Relaxed structures: amorphous SiO2/HfO2 with an oxide layer of 50% Ge and 50% Tb

Each slab has the added oxide between SiO2 below and HfO2 above. Learned potentials melted, quenched and relaxed it. DFT then relaxed only its middle, for up to 12 steps.

A slab (Ge4Hf24O110Si24Tb4), relaxed in r2SCAN:
166
Lattice="10.5 0 0 0 10.5 0 0 0 29" pbc="T T F"
O 7.371 4.934 5.227
O 4.651 5.591 5.199
O 2.756 3.813 5.436
O 6.246 7.569 5.414
O 1.428 1.684 5.475
O 9.384 2.866 5.469
O 9.777 0.232 5.739
Si 6.162 5.963 5.716
O 4.251 1.66 5.901
Si 10.389 1.69 6.043
Si 3.29 5.213 6.018
O 2.093 6.323 6.03
O 6.211 10.37 6.04
Si 2.782 2.344 6.123
O 6.855 2.518 6.079
Si 8.045 3.649 6.056
O 8.3 8.687 6.187
O 0.492 8.458 6.377
Si 6.706 8.83 6.36
Si 5.757 1.38 6.514
Si 9.676 9.382 6.623
Si 1.117 7.121 7.069
O 6.214 5.723 7.322
O 8.59 4.231 7.496
O 3.717 4.89 7.548
O 10.267 6.33 7.555
O 10.495 1.789 7.675
O 2.528 2.356 7.742
O 6.161 8.542 7.857
O 5.701 1.542 8.127
O 9.468 9.701 8.193
Si 9.78 4.975 8.321
O 2.06 7.514 8.34
O 0.676 4.146 8.359
Si 5.046 5.304 8.354
Si 1.121 2.605 8.516
O 5.483 4.029 9.19
O 4.973 6.628 9.313
Si 5.432 8.207 9.28
O 3.982 9.011 9.386
Si 5.737 2.449 9.498
Si 2.46 8.444 9.605
Si 10.037 9.399 9.649
O 1.175 9.467 9.716
O 9.18 5.246 9.789
O 1.052 2.098 10.04
O 7.144 2.37 10.228
O 9.471 7.922 10.162
O 9.36 0.106 10.47
O 4.494 2.085 10.521
O 6.5 8.552 10.483
Si 9.436 6.475 10.879
O 2.515 7.635 10.992
Tb 8.433 3.45 11.5
O 0.382 6.16 11.466
Si 0.957 2.091 11.664
O 8.274 5.924 11.89
Si 3.994 2.251 12.044
Si 7.005 8.883 12.034
Si 9.347 0.226 12.093
Si 1.687 6.876 12.135
O 2.402 2.614 12.188
O 0.049 3.292 12.238
O 0.462 0.661 12.298
O 8.599 9.289 12.431
O 6.225 10.197 12.464
O 8.562 1.479 12.711
O 4.043 0.87 12.839
O 4.651 3.463 12.899
O 2.511 5.746 12.861
O 6.634 7.645 12.971
O 1.011 7.981 13.168
O 7.576 3.951 13.425
Ge 7.239 6.065 13.435
Si 5.368 0.384 13.636
Tb 1.632 4.181 13.982
O 6.197 1.71 14.15
Ge 5.911 3.657 14.145
O 5.749 5.461 14.143
O 8.53 6.298 14.633
Si 0.942 7.675 14.748
O 4.92 9.943 14.814
Tb 8.355 2.117 14.919
O 0.933 6.079 15.084
O 9.945 0.597 15.279
O 2.389 1.577 15.376
O 2.345 8.103 15.474
O 10.418 3.245 15.599
O 10.179 8.377 15.561
O 3.051 4.4 15.739
Ge 8.537 7.644 15.712
Ge 0.711 1.589 15.846
O 6.516 3.45 15.837
O 7.093 8.551 15.89
Tb 3.392 10.036 16.212
Hf 2.537 6.242 16.515
O 4.428 1.473 17.171
Hf 3.217 2.985 17.264
O 8.47 2.223 17.394
O 1.197 2.195 17.516
O 4.145 6.742 17.546
O 8.804 7.343 17.46
O 1.27 10.179 17.576
O 1.366 4.813 17.713
O 8.404 4.762 17.708
Hf 6.768 3.506 17.812
O 4.914 9.623 17.811
O 8.499 9.927 17.839
Hf 10.098 3.545 17.885
O 1.429 7.423 17.883
Hf 6.707 8.861 17.868
O 4.805 4.136 17.977
Hf 10.329 8.797 18.079
O 6.565 7.21 18.976
Hf 4.746 0.725 19.137
O 6.532 1.967 19.082
Hf 4.874 5.82 19.125
Hf 1.421 0.91 19.239
Hf 8.374 0.937 19.169
O 3.089 2.175 19.205
Hf 8.36 6.176 19.192
Hf 1.178 6.072 19.321
O 10.073 2.146 19.378
O 6.693 4.783 19.631
O 10.071 4.806 19.633
O 10.028 7.39 19.589
O 6.649 10.056 19.669
O 10.21 10.09 19.7
O 3.056 10.168 19.743
O 3.046 5.281 19.76
O 8.354 0.79 21.349
O 1.351 0.789 21.357
O 4.845 0.787 21.351
O 1.351 6.037 21.353
O 4.848 6.038 21.353
O 8.352 6.041 21.351
O 1.349 3.515 21.547
O 4.846 3.517 21.542
O 8.348 3.519 21.544
O 1.351 8.764 21.545
O 4.847 8.766 21.549
O 8.351 8.77 21.545
Hf 3.098 4.636 21.838
Hf 6.598 4.635 21.836
Hf 10.098 4.635 21.836
Hf 3.099 9.885 21.842
Hf 6.599 9.884 21.836
Hf 10.102 9.886 21.838
Hf 4.847 2.05 22.932
Hf 8.348 2.049 22.931
Hf 1.348 2.051 22.938
Hf 1.349 7.3 22.936
Hf 4.849 7.299 22.937
Hf 8.35 7.302 22.933
O 3.1 0.762 23.311
O 6.6 0.76 23.302
O 10.099 0.761 23.308
O 3.098 6.01 23.308
O 6.6 6.011 23.305
O 10.099 6.012 23.305
O 3.099 3.203 23.364
O 6.596 3.2 23.358
O 10.096 3.202 23.362
O 3.097 8.452 23.369
O 6.599 8.451 23.362
O 10.1 8.454 23.363

A slab (Ge4Hf24O110Si24Tb4), relaxed in r2SCAN:
166
Lattice="10.5 0 0 0 10.5 0 0 0 29" pbc="T T F"
O 0.847 8.879 5.004
O 0.932 1.259 5.22
O 0.265 6.257 5.331
O 2.784 7.264 5.347
Si 1.23 7.497 5.774
O 1.045 3.868 5.925
Si 0.783 10.255 5.855
O 8.918 4.305 5.993
O 5.348 8.243 5.957
O 4.71 5.647 6.084
Si 10.377 4.962 6.238
Si 4.135 7.156 6.203
Si 1.398 2.364 6.349
O 9.794 10.191 6.452
O 8.168 1.87 6.575
O 4.761 0.127 6.741
O 2.973 2.084 6.651
O 6.418 3.913 6.771
Si 7.937 3.423 6.948
O 2.071 10.156 6.874
Si 5.804 9.42 7.025
O 7.31 9.97 6.956
Si 8.584 0.428 7.199
Si 3.33 0.616 7.28
Si 5.347 4.935 7.4
O 1.03 7.616 7.404
O 0.608 2.029 7.73
O 10.328 5.417 7.8
O 3.703 7.353 7.762
O 4.253 4.157 8.309
O 5.888 6.121 8.422
O 8.192 3.64 8.522
O 5.713 8.797 8.528
Si 0.256 6.779 8.569
O 9.165 0.664 8.72
Si 4.938 7.411 8.819
O 3.46 0.611 8.887
Si 10.494 1.529 9.129
O 9.735 7.598 9.492
O 1.551 6.371 9.578
O 1.122 0.685 9.92
Si 4.196 3.639 9.866
O 5.776 3.283 10.037
Si 7.359 3.76 10.001
O 10.3 2.795 10.085
Si 2.687 0.833 10.246
O 4.22 7.216 10.213
O 3.32 2.377 10.543
O 7.289 5.276 10.623
Si 2.84 6.41 10.55
O 3.411 4.842 10.764
Si 9.697 8.04 11.091
O 8.04 2.865 11.163
O 2.988 10.041 11.205
O 8.359 8.895 11.342
O 0.518 8.919 11.486
Si 9.626 2.721 11.576
O 2.459 7.264 11.882
O 9.706 6.674 11.957
Si 2.061 8.856 12.033
Si 6.742 5.693 12.116
O 6.554 7.265 12.233
O 10.158 4.093 12.296
O 9.971 1.425 12.391
O 5.977 9.831 12.418
Si 7.155 8.785 12.469
O 5.551 4.795 12.72
Si 9.567 5.431 12.976
Tb 3.366 3.689 13.162
O 7.925 5.166 13.187
O 2.494 1.729 13.293
Tb 4.32 0.326 13.461
O 2.283 9.424 13.491
O 5.042 2.44 13.746
Tb 0.761 0.611 13.902
O 8.002 8.807 13.884
O 7.655 1.936 14.289
Hf 6.565 3.606 14.257
O 10.171 5.694 14.407
O 2.697 4.755 14.847
O 0.115 9.569 15.356
O 4.507 10.008 15.418
Ge 7.659 8.681 15.583
O 0.06 1.901 15.672
O 6.21 7.765 15.835
O 8.401 3.889 15.871
O 5.724 4.194 15.888
Hf 8.384 1.688 16.021
Hf 9.565 5.394 16.297
O 8.882 7.572 16.288
Ge 4.702 8.551 16.291
O 3.605 7.249 16.376
Hf 2.532 5.626 16.534
O 7.658 10.201 16.467
O 0.775 6.823 16.591
Ge 0.018 8.403 16.564
O 0.726 4.153 17.04
Si 0.446 2.534 17.113
O 6.808 1.991 17.212
Hf 5.604 3.696 17.781
O 3.616 4.398 17.755
O 9.523 2.24 17.869
O 4.953 9.242 17.95
O 1.505 1.651 18.02
O 10.166 9.379 18.06
Hf 6.012 0.458 18.294
O 4.548 1.918 18.273
O 9.337 5.603 18.311
O 2.149 9.221 18.361
O 5.698 5.551 18.656
O 2.134 6.336 18.792
Ge 1.101 0.033 18.909
O 7.244 3.51 19.289
O 7.452 7.915 19.289
O 7.714 0.383 19.409
Hf 0.487 5.505 19.515
Hf 3.819 5.525 19.573
Hf 8.659 2.272 19.687
Hf 3.129 2.393 19.71
Tb 7.594 5.781 19.699
Hf 8.866 9.059 19.674
Hf 3.696 9.192 19.652
O 2.042 4.041 19.918
O 5.017 0.167 20.118
O 10.234 0.384 20.077
O 2.41 0.476 20.088
O 4.654 3.724 20.207
O 9.937 3.814 20.212
O 10.134 7.32 20.203
O 4.462 7.396 20.19
O 3.552 2.106 21.796
O 8.8 2.104 21.792
O 3.547 5.597 21.798
O 8.797 5.597 21.8
O 3.551 9.096 21.799
O 8.799 9.094 21.798
O 0.825 2.1 21.993
O 6.076 2.099 21.988
O 0.823 5.599 22.001
O 6.074 5.598 21.995
O 0.825 9.097 21.996
O 6.075 9.098 21.993
Hf 4.963 0.349 22.282
Hf 10.213 0.349 22.279
Hf 4.959 3.848 22.281
Hf 10.21 3.848 22.285
Hf 4.96 7.346 22.282
Hf 10.21 7.348 22.288
Hf 2.297 2.099 23.38
Hf 7.547 2.099 23.377
Hf 2.296 5.597 23.385
Hf 7.545 5.597 23.383
Hf 2.296 9.097 23.383
Hf 7.545 9.097 23.381
O 8.839 0.351 23.747
O 1.15 0.349 23.806
O 3.59 0.35 23.752
O 6.4 0.35 23.806
O 1.147 3.847 23.812
O 3.588 3.848 23.754
O 6.397 3.847 23.806
O 8.839 3.847 23.756
O 3.587 7.347 23.753
O 6.397 7.349 23.808
O 8.837 7.348 23.758
O 1.147 7.35 23.816
